Relaxed surfaces of SrSiCu2Se4 (P3121)

Miller indices refer to the conventional cell with roughly a = 6.3 Å, c = 15.8 Å. A slab's termination, or an adsorbate's site, needn't be the most stable one. Unless it was free, the lattice is the bulk crystal's, which may come from another functional.

A (01-12) slab with Se4SiSr beyond the crystal's formula (Cu16Se36Si9Sr9), relaxed in r2SCAN+rVV10:
70
Lattice="6.3379 0 0 0 19.2543 0 0 0 28.4282" pbc="T T F"
Se 1.279 13.758 7.799
Se 1.684 9.948 7.921
Se 0.399 0.895 8.13
Se 3.338 3.27 8.292
Cu 2.194 5.141 8.584
Cu 6.16 8.868 8.67
Se 4.537 14.606 9.233
Se 1.813 17.082 9.348
Sr 5.035 17.816 9.324
Si 1.769 2.011 9.409
Si 2.248 14.842 9.447
Si 2.236 8.921 9.827
Sr 6.219 11.972 9.815
Se 1.399 6.746 9.899
Se 4.501 8.778 10.214
Sr 4.786 5.55 10.347
Se 3.167 0.791 10.821
Se 0.445 3.217 10.979
Cu 5.45 14.757 11.437
Se 1.435 14.164 11.532
Cu 2.34 17.857 11.528
Se 1.463 9.897 11.761
Cu 4.773 2.248 11.864
Cu 1.491 5.203 11.886
Se 4.497 16.82 12.236
Cu 5.651 8.907 12.339
Cu 2.272 12.067 12.424
Se 4.59 12.687 12.49
Se 3.498 4.179 12.782
Se 6.323 6.659 13.089
Sr 1.651 1.676 13.526
Se 1.33 17.75 13.732
Se 4.829 0.935 13.981
Si 5.401 17.981 13.974
Si 4.903 5.295 14.214
Sr 2.899 14.922 14.214
Se 4.829 9.656 14.447
Si 5.401 11.864 14.454
Se 1.33 12.095 14.696
Sr 1.651 8.915 14.903
Se 6.323 3.932 15.339
Se 3.498 6.412 15.646
Se 4.59 17.158 15.938
Cu 2.272 17.778 16.004
Cu 5.651 1.683 16.09
Se 4.497 13.025 16.192
Cu 1.491 5.387 16.542
Cu 4.773 8.342 16.564
Se 1.463 0.693 16.667
Cu 2.34 11.988 16.9
Se 1.435 15.681 16.896
Cu 5.45 15.088 16.991
Se 0.445 7.374 17.449
Se 3.167 9.799 17.607
Sr 4.786 5.041 18.081
Se 4.501 1.812 18.214
Se 1.399 3.844 18.529
Si 2.236 1.67 18.601
Sr 6.219 17.872 18.613
Si 1.769 8.58 19.019
Si 2.248 15.003 18.981
Sr 5.035 12.029 19.104
Se 1.813 12.763 19.08
Se 4.537 15.239 19.195
Cu 6.16 1.722 19.758
Cu 2.194 5.45 19.844
Se 3.338 7.32 20.136
Se 0.399 9.695 20.298
Se 1.684 0.643 20.507
Se 1.279 16.087 20.629

A (01-12) slab with Se4SiSr beyond the crystal's formula (Cu16Se36Si9Sr9, net moment 0.8 μB), relaxed in r2SCAN+rVV10:
70
Lattice="6.3379 0 0 0 19.2543 0 0 0 28.4282" pbc="T T F"
Se 1.372 13.724 7.792
Se 1.674 9.933 7.914
Se 0.388 0.913 8.121
Se 3.337 3.268 8.296
Cu 2.191 5.136 8.592
Cu 6.117 8.917 8.648
Se 4.569 14.647 9.268
Se 1.813 17.076 9.331
Sr 5.039 17.838 9.33
Si 1.76 2.014 9.408
Si 2.29 14.844 9.448
Si 2.223 8.913 9.827
Sr 6.245 11.999 9.813
Se 1.39 6.739 9.905
Se 4.488 8.77 10.21
Sr 4.782 5.549 10.347
Se 3.155 0.789 10.821
Se 0.441 3.217 10.984
Se 1.453 14.168 11.525
Cu 5.468 14.774 11.494
Cu 2.308 17.858 11.516
Se 1.452 9.897 11.756
Cu 4.768 2.242 11.864
Cu 1.49 5.208 11.889
Se 4.481 16.83 12.24
Cu 5.64 8.906 12.335
Cu 2.271 12.067 12.423
Se 4.597 12.678 12.488
Se 3.493 4.178 12.783
Se 6.317 6.66 13.09
Sr 1.645 1.677 13.532
Se 1.327 17.759 13.732
Se 4.82 0.936 13.982
Si 5.401 17.984 13.975
Si 4.897 5.295 14.214
Sr 2.897 14.922 14.214
Se 4.82 9.654 14.446
Si 5.401 11.861 14.453
Se 1.327 12.086 14.696
Sr 1.645 8.913 14.896
Se 6.317 3.93 15.339
Se 3.493 6.412 15.645
Se 4.597 17.167 15.94
Cu 2.271 17.778 16.006
Cu 5.64 1.685 16.093
Se 4.481 13.015 16.189
Cu 1.49 5.383 16.539
Cu 4.768 8.348 16.565
Se 1.452 0.694 16.672
Cu 2.308 11.987 16.912
Cu 5.468 15.071 16.934
Se 1.453 15.677 16.903
Se 0.441 7.374 17.444
Se 3.155 9.801 17.607
Sr 4.782 5.042 18.081
Se 4.488 1.82 18.218
Se 1.39 3.851 18.523
Si 2.223 1.677 18.601
Sr 6.245 17.846 18.616
Si 1.76 8.577 19.021
Si 2.29 15 18.981
Sr 5.039 12.007 19.098
Se 1.813 12.769 19.097
Se 4.569 15.198 19.16
Cu 6.117 1.674 19.781
Cu 2.191 5.454 19.836
Se 3.337 7.323 20.133
Se 0.388 9.678 20.307
Se 1.674 0.657 20.514
Se 1.372 16.121 20.636

A (01-12) slab with Cu2Se6Si2 beyond the crystal's formula (Cu18Se38Si10Sr8, net moment 1.8 μB), relaxed in r2SCAN+rVV10:
74
Lattice="6.3379 0 0 0 19.2543 0 0 0 31.1736" pbc="T T F"
Se 0.286 6.776 7.563
Se 5.04 9.761 8.941
Si 5.712 5.657 9.154
Se 1.566 12.045 9.161
Sr 1.779 8.871 9.353
Se 0.155 3.569 9.461
Si 5.828 11.674 9.711
Se 3.739 6.205 10.14
Se 4.583 17.363 10.611
Cu 1.047 5.221 10.919
Cu 4.643 8.33 10.911
Se 4.665 13.128 10.89
Cu 5.621 2.19 11.096
Se 1.239 0.659 11.29
Cu 2.533 17.931 11.346
Cu 2.502 12.068 11.355
Cu 5.414 15.377 11.52
Se 1.468 15.839 11.588
Se 0.38 7.325 11.832
Se 3.207 9.796 12.149
Sr 4.719 4.843 12.857
Se 4.383 1.622 12.966
Si 2.1 1.82 13.027
Se 1.557 4.057 13.033
Si 1.812 8.419 13.293
Sr 5.919 18.033 13.329
Se 1.62 12.804 13.464
Si 2.202 15.022 13.565
Se 4.458 15.192 13.845
Sr 4.804 12.056 13.93
Se 3.178 7.059 14.484
Se 0.377 9.513 14.705
Se 1.329 1.083 15.042
Cu 5.367 1.726 15.209
Cu 2.297 4.866 15.173
Se 1.282 16.127 15.347
Cu 1.584 11.503 15.521
Cu 4.753 8.476 15.652
Se 4.451 3.851 15.827
Cu 5.466 15.113 16
Cu 2.198 18.253 15.965
Se 4.498 18.896 16.132
Se 3.546 10.465 16.469
Se 0.009 12.92 16.689
Sr 1.635 7.922 17.244
Se 1.289 4.787 17.329
Si 5.371 4.957 17.608
Se 4.789 7.174 17.71
Sr 2.75 1.945 17.845
Si 4.981 11.56 17.881
Se 4.726 15.922 18.141
Si 5.269 18.159 18.146
Se 1.214 18.356 18.207
Sr 1.55 15.135 18.316
Se 0.038 10.182 19.025
Se 3.548 12.653 19.341
Se 4.637 4.14 19.586
Cu 2.245 4.602 19.653
Cu 5.702 2.047 19.827
Cu 5.671 7.91 19.819
Se 4.408 0.065 19.884
Cu 2.452 17.788 20.077
Se 1.496 6.851 20.283
Cu 1.475 11.648 20.262
Cu 4.216 14.757 20.255
Se 1.414 2.616 20.562
Se 0.57 13.774 21.034
Si 2.659 8.305 21.462
Se 3.324 16.409 21.713
Sr 4.948 11.107 21.821
Se 4.735 7.934 22.013
Si 2.544 14.322 22.02
Se 1.871 10.218 22.233
Se 3.455 13.203 23.611

A (01-12) slab with Se26Si6Sr6 beyond the crystal's formula (Cu24Se74Si18Sr18), relaxed in r2SCAN+rVV10:
134
Lattice="6.3379 0 0 0 38.5087 0 0 0 30.5601" pbc="T T F"
Se 4.312 36.202 8.759
Se 4.908 2.152 8.886
Se 4.633 16.699 8.907
Se 3.552 23.348 9.115
Se 4.926 32.381 9.146
Se 4.992 13.107 9.302
Se 3.684 4.07 9.479
Se 0.183 6.632 9.536
Se 0.34 25.586 9.834
Se 1.237 37.138 10.241
Se 1.502 17.716 10.33
Se 5.054 20.12 10.323
Sr 1.927 20.939 10.342
Sr 1.525 1.73 10.438
Si 5.564 17.877 10.516
Si 4.855 24.391 10.511
Si 5.327 37.057 10.452
Si 5.206 5.411 10.74
Se 5.023 28.991 10.733
Sr 3.015 34.154 10.754
Se 4.516 0.812 10.925
Se 5.004 9.792 10.93
Sr 3.07 14.895 10.909
Si 5.565 31.223 10.893
Se 1.525 31.333 11.034
Si 5.612 11.992 11.104
Se 1.569 12.053 11.25
Sr 1.755 28.24 11.215
Sr 1.699 8.9 11.332
Se 6.213 23.052 11.872
Cu 1.341 24.983 11.938
Se 0.087 3.956 12.032
Se 3.663 6.427 12.15
Se 3.633 25.643 12.074
Cu 2.203 37.134 12.449
Se 4.531 36.495 12.543
Se 4.71 17.256 12.593
Cu 2.393 17.853 12.555
Cu 5.472 20.78 12.551
Cu 5.524 1.845 12.785
Cu 4.803 27.741 12.771
Se 4.694 32.173 12.834
Cu 4.802 8.507 12.953
Se 4.73 12.98 13.009
Cu 1.702 5.412 13.109
Cu 2.439 31.256 13.206
Se 1.412 19.937 13.253
Se 1.309 0.711 13.36
Cu 5.418 34.35 13.409
Cu 2.426 12.091 13.452
Cu 5.527 15.163 13.496
Se 1.369 35.063 13.486
Se 1.511 15.809 13.607
Se 0.396 26.58 13.705
Se 0.426 7.375 13.905
Se 3.209 29.039 14.045
Se 3.203 9.821 14.198
Sr 4.932 24.096 14.585
Sr 4.879 4.885 14.743
Se 4.575 20.843 14.767
Se 4.455 1.601 14.905
Se 1.807 23.326 14.89
Si 2.309 21.134 14.991
Si 2.202 1.873 15.124
Se 1.71 4.099 15.181
Si 1.806 27.637 15.178
Sr 6.164 18.052 15.28
Sr 6.021 37.306 15.28
Si 1.806 8.467 15.382
Se 1.71 32.005 15.379
Si 2.202 34.231 15.436
Si 2.309 14.969 15.569
Se 1.807 12.777 15.67
Se 4.455 34.502 15.655
Se 4.575 15.26 15.793
Sr 4.879 31.218 15.817
Sr 4.932 12.008 15.976
Se 3.203 26.282 16.362
Se 3.209 7.065 16.515
Se 0.426 28.728 16.655
Se 0.396 9.523 16.855
Se 1.511 20.295 16.953
Se 1.369 1.041 17.074
Cu 5.527 20.941 17.064
Cu 2.426 24.013 17.108
Cu 5.418 1.754 17.152
Se 1.309 35.393 17.2
Se 1.412 16.167 17.307
Cu 2.439 4.848 17.354
Cu 1.702 30.692 17.451
Se 4.73 23.124 17.551
Cu 4.802 27.597 17.607
Se 4.694 3.931 17.726
Cu 4.803 8.363 17.789
Cu 5.524 34.259 17.775
Cu 5.472 15.323 18.009
Cu 2.393 18.25 18.005
Se 4.71 18.848 17.967
Se 4.531 38.118 18.017
Cu 2.203 37.478 18.111
Se 3.663 29.677 18.411
Se 3.633 10.46 18.486
Se 0.087 32.148 18.528
Cu 1.341 11.12 18.622
Se 6.213 13.051 18.688
Sr 1.699 27.203 19.228
Sr 1.755 7.864 19.345
Se 1.569 24.05 19.31
Se 1.525 4.77 19.526
Si 5.612 24.111 19.456
Se 5.004 26.311 19.63
Se 4.516 35.292 19.635
Si 5.565 4.881 19.667
Sr 3.07 21.208 19.652
Sr 3.015 1.95 19.806
Se 5.023 7.112 19.827
Si 5.206 30.693 19.82
Si 4.855 11.713 20.049
Si 5.564 18.227 20.044
Sr 1.525 34.374 20.122
Si 5.327 37.555 20.108
Sr 1.927 15.165 20.219
Se 5.054 15.984 20.237
Se 1.502 18.388 20.23
Se 1.237 37.474 20.319
Se 0.34 10.518 20.726
Se 0.183 29.471 21.024
Se 3.684 32.033 21.081
Se 4.992 22.996 21.258
Se 4.926 3.723 21.414
Se 3.552 12.755 21.445
Se 4.633 19.404 21.653
Se 4.908 33.952 21.674
Se 4.312 38.41 21.801

A (01-12) slab with Se26Si6Sr6 beyond the crystal's formula (Cu24Se74Si18Sr18, net moment 4.4 μB), relaxed in r2SCAN+rVV10:
134
Lattice="6.3379 0 0 0 38.5087 0 0 0 30.5601" pbc="T T F"
Se 4.304 36.211 8.763
Se 4.901 2.159 8.896
Se 4.719 16.432 8.977
Se 3.58 23.289 9.111
Se 4.924 32.385 9.14
Se 4.979 13.17 9.338
Se 3.681 4.078 9.493
Se 0.17 6.654 9.547
Se 0.347 25.575 9.794
Se 5.037 20.002 10.246
Se 1.231 37.145 10.244
Se 1.525 17.662 10.333
Sr 1.92 20.892 10.313
Sr 1.519 1.734 10.445
Si 5.592 17.784 10.53
Si 4.883 24.359 10.492
Si 5.322 37.063 10.456
Se 5.021 28.992 10.72
Si 5.201 5.423 10.75
Sr 3.009 34.155 10.752
Se 4.512 0.819 10.935
Se 4.985 9.831 10.908
Si 5.563 31.222 10.886
Sr 2.993 14.865 11.011
Se 1.522 31.331 11.026
Si 5.617 12.015 11.15
Sr 1.755 28.232 11.196
Se 1.564 12.043 11.281
Sr 1.682 8.9 11.358
Se 6.23 23.027 11.86
Cu 1.365 24.941 11.889
Se 0.088 3.97 12.039
Se 3.645 25.633 12.03
Se 3.661 6.442 12.16
Cu 5.483 20.712 12.475
Se 4.526 36.499 12.545
Cu 2.197 37.14 12.453
Se 4.717 17.225 12.611
Cu 2.405 17.841 12.562
Cu 5.522 1.858 12.792
Cu 4.806 27.731 12.755
Se 4.69 32.173 12.826
Cu 4.791 8.531 12.938
Se 4.73 12.985 13.048
Cu 1.695 5.435 13.123
Se 1.407 19.923 13.22
Cu 2.437 31.248 13.198
Se 1.304 0.718 13.366
Cu 5.416 34.35 13.404
Cu 2.428 12.083 13.485
Se 1.366 35.062 13.482
Cu 5.531 15.155 13.568
Se 1.509 15.822 13.662
Se 0.409 26.575 13.671
Se 0.414 7.394 13.92
Se 3.21 29.031 14.029
Se 3.208 9.826 14.222
Sr 4.934 24.093 14.545
Se 4.574 20.84 14.7
Sr 4.877 4.896 14.755
Se 4.452 1.608 14.909
Si 2.313 21.133 14.945
Se 1.808 23.324 14.863
Si 2.198 1.881 15.13
Se 1.707 4.107 15.189
Si 1.803 27.629 15.158
Sr 6.161 18.052 15.28
Sr 6.017 37.306 15.28
Si 1.803 8.475 15.402
Se 1.707 31.997 15.371
Si 2.198 34.223 15.43
Si 2.313 14.971 15.615
Se 1.808 12.779 15.697
Se 4.452 34.496 15.651
Sr 4.877 31.207 15.805
Se 4.574 15.264 15.86
Sr 4.934 12.011 16.015
Se 3.208 26.277 16.338
Se 3.21 7.072 16.531
Se 0.414 28.71 16.64
Se 0.409 9.529 16.889
Se 1.509 20.281 16.898
Cu 5.531 20.948 16.992
Se 1.366 1.041 17.078
Cu 2.428 24.02 17.075
Cu 5.416 1.754 17.156
Se 1.304 35.385 17.194
Se 1.407 16.181 17.34
Cu 2.437 4.856 17.362
Cu 1.695 30.669 17.437
Se 4.73 23.119 17.512
Cu 4.791 27.573 17.623
Se 4.69 3.93 17.734
Cu 4.806 8.372 17.805
Cu 5.522 34.246 17.769
Se 4.717 18.879 17.95
Cu 2.405 18.263 17.998
Se 4.526 38.113 18.015
Cu 5.483 15.392 18.085
Cu 2.197 37.472 18.107
Se 3.661 29.661 18.401
Se 3.645 10.471 18.53
Se 0.088 32.134 18.521
Cu 1.365 11.163 18.671
Se 6.23 13.076 18.7
Sr 1.682 27.204 19.202
Se 1.564 24.061 19.279
Sr 1.755 7.872 19.364
Si 5.617 24.089 19.41
Se 1.522 4.772 19.534
Sr 2.993 21.239 19.549
Se 4.512 35.285 19.625
Si 5.563 4.882 19.674
Se 4.985 26.272 19.652
Sr 3.009 1.949 19.808
Se 5.021 7.111 19.84
Si 5.201 30.68 19.81
Si 5.592 18.319 20.03
Si 4.883 11.744 20.068
Sr 1.519 34.369 20.115
Si 5.322 37.549 20.104
Sr 1.92 15.212 20.248
Se 1.525 18.442 20.227
Se 5.037 16.101 20.314
Se 1.231 37.467 20.316
Se 0.347 10.529 20.766
Se 0.17 29.449 21.013
Se 3.681 32.025 21.067
Se 4.979 22.934 21.222
Se 4.924 3.718 21.42
Se 3.58 12.814 21.449
Se 4.719 19.671 21.583
Se 4.901 33.944 21.665
Se 4.304 38.401 21.797

A (01-12) slab with Se12Si3Sr3 beyond the crystal's formula (Cu12Se36Si9Sr9), relaxed in r2SCAN+rVV10:
66
Lattice="6.3379 0 0 0 19.2543 0 0 0 28.4282" pbc="T T F"
Se 1.399 13.659 7.819
Se 0.312 1.038 8.113
Se 1.735 10.014 8.176
Se 3.44 3.272 8.851
Se 4.602 14.648 9.264
Se 1.816 17.052 9.291
Sr 5.023 17.868 9.308
Si 2.326 14.807 9.449
Si 1.619 2.069 9.516
Se 1.805 6.674 9.781
Sr 6.191 11.828 9.801
Si 2.373 8.895 9.963
Se 4.667 9.006 10.124
Sr 4.866 5.909 10.259
Se 2.978 0.718 10.864
Cu 4.44 2.652 10.951
Se 0.395 3.309 11.091
Se 1.474 14.15 11.518
Cu 5.493 14.752 11.493
Cu 2.236 17.694 11.523
Cu 1.562 5.401 11.811
Se 1.493 9.855 11.884
Se 4.513 16.83 12.21
Cu 5.526 8.983 12.327
Cu 2.289 12.038 12.394
Se 4.611 12.692 12.514
Se 3.492 4.236 12.734
Se 6.294 6.697 13.074
Sr 1.698 1.727 13.582
Se 1.338 17.725 13.738
Se 4.909 0.95 13.876
Si 5.408 18.011 13.961
Si 4.896 5.295 14.214
Sr 2.926 14.922 14.214
Si 5.408 11.834 14.467
Se 4.909 9.641 14.552
Se 1.338 12.119 14.69
Sr 1.698 8.863 14.846
Se 6.294 3.894 15.354
Se 3.492 6.355 15.694
Se 4.611 17.153 15.914
Cu 2.289 17.806 16.034
Cu 5.526 1.607 16.101
Se 4.513 13.015 16.218
Se 1.493 0.735 16.544
Cu 1.562 5.19 16.617
Cu 2.236 12.151 16.905
Cu 5.493 15.093 16.936
Se 1.474 15.695 16.91
Se 0.395 7.281 17.337
Cu 4.44 7.939 17.478
Se 2.978 9.873 17.564
Sr 4.866 4.681 18.169
Se 4.667 1.584 18.305
Si 2.373 1.695 18.465
Se 1.805 3.917 18.647
Sr 6.191 18.017 18.627
Si 1.619 8.522 18.913
Si 2.326 15.038 18.979
Sr 5.023 11.977 19.121
Se 1.816 12.793 19.137
Se 4.602 15.197 19.164
Se 3.44 7.319 19.577
Se 1.735 0.576 20.253
Se 0.312 9.552 20.315
Se 1.399 16.186 20.61

A (01-12) slab with Se12Si3Sr3 beyond the crystal's formula (Cu12Se36Si9Sr9, net moment 3.9 μB), relaxed in r2SCAN+rVV10:
66
Lattice="6.3379 0 0 0 19.2543 0 0 0 28.4282" pbc="T T F"
Se 1.466 13.436 7.875
Se 0.334 1 8.115
Se 1.725 10.069 8.208
Se 3.439 3.284 8.826
Se 1.797 16.958 9.225
Se 4.618 14.604 9.266
Sr 5.018 17.838 9.293
Si 1.64 2.053 9.505
Si 2.345 14.734 9.461
Se 1.78 6.71 9.764
Sr 6.124 11.801 9.893
Si 2.374 8.913 10.001
Se 4.659 8.997 10.148
Sr 4.844 5.903 10.27
Se 2.984 0.705 10.86
Cu 4.459 2.614 10.915
Se 0.4 3.316 11.053
Se 1.477 14.122 11.532
Cu 5.501 14.743 11.497
Cu 2.246 17.639 11.459
Cu 1.553 5.407 11.797
Se 1.491 9.859 11.918
Se 4.506 16.82 12.183
Cu 5.527 8.97 12.353
Cu 2.291 12.032 12.456
Se 4.606 12.703 12.561
Se 3.494 4.246 12.713
Se 6.294 6.696 13.084
Sr 1.693 1.734 13.55
Se 1.335 17.725 13.682
Se 4.906 0.951 13.855
Si 5.41 18.012 13.922
Si 4.884 5.295 14.214
Sr 2.919 14.922 14.214
Si 5.41 11.832 14.507
Se 4.906 9.639 14.573
Se 1.335 12.12 14.746
Sr 1.693 8.857 14.878
Se 6.294 3.894 15.344
Se 3.494 6.345 15.715
Se 4.606 17.142 15.867
Cu 2.291 17.813 15.972
Cu 5.527 1.621 16.075
Se 4.506 13.025 16.245
Se 1.491 0.732 16.511
Cu 1.553 5.183 16.632
Cu 5.501 15.102 16.931
Se 1.477 15.722 16.896
Cu 2.246 12.206 16.97
Se 0.4 7.274 17.375
Cu 4.459 7.976 17.514
Se 2.984 9.885 17.569
Sr 4.844 4.687 18.159
Se 4.659 1.593 18.281
Si 2.374 1.678 18.427
Sr 6.124 18.044 18.535
Se 1.78 3.88 18.664
Si 1.64 8.537 18.923
Si 2.345 15.111 18.968
Sr 5.018 12.007 19.135
Se 1.797 12.887 19.203
Se 4.618 15.241 19.162
Se 3.439 7.307 19.602
Se 1.725 0.522 20.22
Se 0.334 9.591 20.313
Se 1.466 16.409 20.553

A (01-12) slab with Se22Si6Sr6 beyond the crystal's formula (Cu24Se70Si18Sr18), relaxed in r2SCAN+rVV10:
130
Lattice="6.3379 0 0 0 38.5087 0 0 0 28.4282" pbc="T T F"
Se 1.278 13.572 7.877
Se 1.517 32.657 7.908
Se 0.433 20.087 8.094
Se 0.304 1.102 8.306
Se 1.791 9.977 8.285
Se 3.153 22.737 8.35
Se 3.167 3.579 8.709
Se 4.565 14.473 9.245
Sr 5.06 17.734 9.239
Se 1.832 16.952 9.29
Si 1.803 21.291 9.323
Se 4.552 34.041 9.281
Se 1.721 36.299 9.308
Si 2.261 34.053 9.446
Sr 4.956 37.208 9.364
Si 2.282 14.707 9.48
Si 1.685 2.196 9.621
Se 1.898 25.846 9.698
Sr 5.99 31.373 9.833
Se 1.759 6.611 9.917
Sr 6.158 11.693 9.887
Se 4.739 28.192 9.909
Si 2.399 8.825 10.063
Sr 4.851 24.697 10.064
Se 4.693 8.846 10.197
Sr 4.823 5.711 10.367
Si 2.628 27.797 10.372
Se 3.18 19.967 10.693
Se 3.06 0.831 10.938
Se 0.448 22.41 10.923
Se 0.393 3.318 11.254
Cu 5.478 14.671 11.442
Cu 2.35 17.814 11.442
Se 1.405 33.45 11.544
Cu 5.442 34.124 11.508
Cu 2.241 37.084 11.499
Se 1.45 14.07 11.56
Se 1.46 29.227 11.626
Cu 4.78 21.416 11.749
Cu 1.506 24.429 11.743
Cu 4.683 2.297 11.95
Cu 1.555 5.394 11.97
Se 1.527 9.791 11.998
Se 4.518 16.775 12.163
Cu 5.623 28.142 12.156
Se 4.436 36.156 12.259
Cu 5.577 8.89 12.378
Cu 2.242 31.361 12.443
Cu 2.282 11.988 12.496
Se 4.551 32.012 12.502
Se 4.601 12.66 12.568
Se 3.542 23.41 12.607
Se 3.49 4.245 12.933
Se 6.329 25.902 12.882
Se 0.006 6.701 13.25
Sr 1.702 20.912 13.415
Sr 1.621 1.731 13.639
Se 1.35 17.696 13.637
Se 1.278 37.048 13.743
Si 5.427 17.959 13.885
Se 4.891 20.173 13.874
Si 5.356 37.274 14.015
Se 4.803 0.974 14.13
Si 4.927 24.533 14.06
Sr 2.923 14.922 14.214
Sr 2.854 34.177 14.214
Se 4.803 28.871 14.298
Si 4.927 5.312 14.368
Si 5.356 31.08 14.413
Si 5.427 11.886 14.543
Se 4.891 9.672 14.554
Se 1.278 31.305 14.686
Se 1.35 12.149 14.791
Sr 1.621 28.114 14.789
Sr 1.702 8.932 15.013
Se 0.006 23.144 15.178
Se 6.329 3.943 15.546
Se 3.49 25.6 15.496
Se 3.542 6.435 15.822
Se 4.601 17.185 15.861
Cu 2.282 17.857 15.932
Se 4.551 36.341 15.926
Cu 2.242 36.992 15.986
Cu 5.577 20.955 16.05
Se 4.436 32.197 16.169
Cu 5.623 1.703 16.272
Se 4.518 13.07 16.265
Se 1.527 20.054 16.43
Cu 1.555 24.451 16.458
Cu 4.683 27.548 16.478
Cu 1.506 5.416 16.686
Cu 4.78 8.429 16.68
Se 1.46 0.618 16.803
Se 1.45 15.775 16.868
Cu 2.241 31.269 16.93
Cu 5.442 34.229 16.92
Se 1.405 34.903 16.884
Cu 2.35 12.031 16.986
Cu 5.478 15.174 16.986
Se 0.393 26.526 17.174
Se 0.448 7.435 17.505
Se 3.06 29.013 17.491
Se 3.18 9.877 17.735
Si 2.628 2.048 18.056
Sr 4.823 24.134 18.061
Se 4.693 20.999 18.232
Sr 4.851 5.148 18.364
Si 2.399 21.02 18.365
Se 4.739 1.653 18.519
Sr 6.158 18.152 18.542
Se 1.759 23.234 18.511
Sr 5.99 36.981 18.595
Se 1.898 3.999 18.731
Si 1.685 27.649 18.808
Si 2.282 15.138 18.948
Si 2.261 34.3 18.982
Si 1.803 8.553 19.105
Se 1.832 12.893 19.139
Sr 4.956 31.145 19.065
Se 1.721 32.054 19.12
Se 4.552 34.313 19.147
Sr 5.06 12.111 19.189
Se 4.565 15.372 19.183
Se 3.167 26.266 19.719
Se 3.153 7.108 20.078
Se 1.791 19.868 20.143
Se 0.304 28.743 20.122
Se 0.433 9.758 20.335
Se 1.517 35.696 20.521
Se 1.278 16.273 20.551

A (01-12) slab with Se22Si6Sr6 beyond the crystal's formula (Cu24Se70Si18Sr18), relaxed in r2SCAN+rVV10:
130
Lattice="6.3379 0 0 0 38.5087 0 0 0 28.4282" pbc="T T F"
Se 1.388 13.474 7.877
Se 1.545 32.611 7.927
Se 0.423 20.103 8.097
Se 0.323 1.074 8.288
Se 1.748 9.955 8.279
Se 3.134 22.759 8.376
Se 3.189 3.554 8.671
Sr 5.047 17.757 9.239
Se 4.591 14.516 9.278
Se 1.814 16.924 9.256
Si 1.786 21.3 9.337
Se 4.562 34.023 9.295
Se 1.719 36.269 9.29
Sr 4.963 37.196 9.347
Si 2.314 14.691 9.473
Si 2.272 34.031 9.453
Si 1.709 2.181 9.587
Se 1.892 25.848 9.713
Se 1.764 6.623 9.901
Sr 6.156 11.716 9.897
Se 4.738 28.186 9.936
Sr 5.997 31.351 9.855
Si 2.389 8.829 10.07
Sr 4.847 24.706 10.087
Se 4.679 8.876 10.197
Sr 4.816 5.72 10.326
Si 2.625 27.793 10.398
Se 3.161 19.973 10.701
Se 3.076 0.817 10.912
Se 0.439 22.42 10.946
Se 0.395 3.308 11.205
Cu 2.317 17.8 11.408
Cu 5.488 14.695 11.494
Se 1.408 33.436 11.549
Cu 5.445 34.117 11.528
Cu 2.236 37.082 11.471
Se 1.459 14.071 11.552
Cu 4.757 21.429 11.746
Se 1.462 29.222 11.658
Cu 1.503 24.437 11.763
Cu 4.686 2.296 11.924
Cu 1.547 5.365 11.939
Se 1.516 9.802 11.994
Se 4.493 16.784 12.159
Cu 5.622 28.138 12.182
Se 4.429 36.152 12.247
Cu 5.576 8.885 12.38
Cu 2.274 11.995 12.507
Cu 2.245 31.357 12.459
Se 4.556 32.002 12.519
Se 4.599 12.661 12.578
Se 3.538 23.42 12.631
Se 3.5 4.241 12.897
Se 6.331 25.905 12.914
Se 0.003 6.689 13.216
Sr 1.695 20.912 13.424
Sr 1.622 1.731 13.602
Se 1.339 17.705 13.624
Se 1.281 37.05 13.721
Si 5.42 17.963 13.878
Se 4.877 20.176 13.875
Si 5.362 37.275 13.994
Se 4.806 0.976 14.104
Si 4.924 24.536 14.087
Sr 2.907 14.922 14.214
Sr 2.853 34.177 14.214
Si 4.924 5.309 14.342
Se 4.806 28.869 14.324
Si 5.362 31.079 14.434
Se 4.877 9.669 14.553
Si 5.42 11.882 14.55
Se 1.281 31.304 14.708
Se 1.339 12.14 14.805
Sr 1.622 28.113 14.826
Sr 1.695 8.933 15.004
Se 0.003 23.156 15.212
Se 6.331 3.939 15.514
Se 3.5 25.604 15.531
Se 3.538 6.424 15.798
Se 4.599 17.184 15.851
Cu 2.274 17.85 15.922
Se 4.556 36.351 15.909
Cu 5.576 20.96 16.048
Cu 2.245 36.997 15.969
Cu 5.622 1.707 16.246
Se 4.429 32.202 16.181
Se 4.493 13.06 16.269
Se 1.516 20.042 16.434
Cu 1.547 24.48 16.489
Cu 4.686 27.549 16.504
Cu 1.503 5.408 16.665
Cu 4.757 8.416 16.682
Se 1.462 0.623 16.77
Cu 5.488 15.15 16.934
Se 1.459 15.774 16.876
Cu 5.445 34.236 16.9
Se 1.408 34.918 16.879
Cu 2.317 12.045 17.02
Cu 2.236 31.271 16.957
Se 0.395 26.537 17.224
Se 0.439 7.425 17.482
Se 3.076 29.028 17.516
Se 3.161 9.872 17.727
Si 2.625 2.052 18.03
Sr 4.816 24.125 18.102
Se 4.679 20.969 18.231
Sr 4.847 5.139 18.341
Si 2.389 21.015 18.358
Se 4.738 1.659 18.493
Sr 6.156 18.129 18.531
Se 1.764 23.222 18.528
Sr 5.997 37.002 18.573
Se 1.892 3.997 18.715
Si 1.709 27.664 18.841
Si 2.314 15.154 18.955
Si 2.272 34.323 18.975
Si 1.786 8.544 19.091
Sr 4.963 31.158 19.081
Se 1.719 32.085 19.138
Se 4.562 34.33 19.133
Sr 5.047 12.088 19.189
Se 1.814 12.921 19.173
Se 4.591 15.329 19.151
Se 3.189 26.291 19.757
Se 3.134 7.086 20.052
Se 1.748 19.89 20.149
Se 0.323 28.77 20.14
Se 0.423 9.741 20.331
Se 1.545 35.743 20.502
Se 1.388 16.371 20.551
